Relaxed crystal structures

CsPbF3 (Pm-3m), relaxed in PBE:
{"group": "Pm-3m", "cell": {"a": 4.906}, "sites": [["Cs", "1a", 0, 0, 0], ["Pb", "1b", 0.5, 0.5, 0.5], ["F", "3c", 0, 0.5, 0.5]]}

TlCdF3 (Pm-3m), relaxed in PBE:
{"group": "Pm-3m", "cell": {"a": 4.489}, "sites": [["Tl", "1a", 0, 0, 0], ["Cd", "1b", 0.5, 0.5, 0.5], ["F", "3c", 0, 0.5, 0.5]]}

TlZnF3 (Pm-3m), relaxed in PBE:
{"group": "Pm-3m", "cell": {"a": 4.201}, "sites": [["Tl", "1a", 0, 0, 0], ["Zn", "1b", 0.5, 0.5, 0.5], ["F", "3c", 0, 0.5, 0.5]]}

LiBaF3 (Pm-3m), relaxed in PBE:
{"group": "Pm-3m", "cell": {"a": 4.036}, "sites": [["Ba", "1a", 0, 0, 0], ["Li", "1b", 0.5, 0.5, 0.5], ["F", "3c", 0, 0.5, 0.5]]}

LiPbF3 (Pm-3m), relaxed in PBE:
{"group": "Pm-3m", "cell": {"a": 3.93}, "sites": [["Pb", "1a", 0, 0, 0], ["Li", "1b", 0.5, 0.5, 0.5], ["F", "3c", 0, 0.5, 0.5]]}

TlHgF3 (Pm-3m), relaxed in PBE:
{"group": "Pm-3m", "cell": {"a": 4.609}, "sites": [["Tl", "1a", 0, 0, 0], ["Hg", "1b", 0.5, 0.5, 0.5], ["F", "3c", 0, 0.5, 0.5]]}

AgZnF3 (Pm-3m), relaxed in PBE:
{"group": "Pm-3m", "cell": {"a": 4.069}, "sites": [["Ag", "1a", 0, 0, 0], ["Zn", "1b", 0.5, 0.5, 0.5], ["F", "3c", 0, 0.5, 0.5]]}

TlBeF3 (Pm-3m), relaxed in PBE:
{"group": "Pm-3m", "cell": {"a": 3.907}, "sites": [["Tl", "1a", 0, 0, 0], ["Be", "1b", 0.5, 0.5, 0.5], ["F", "3c", 0, 0.5, 0.5]]}

ZnAuF3 (Pm-3m), relaxed in PBE:
{"group": "Pm-3m", "cell": {"a": 4.079}, "sites": [["Au", "1a", 0, 0, 0], ["Zn", "1b", 0.5, 0.5, 0.5], ["F", "3c", 0, 0.5, 0.5]]}
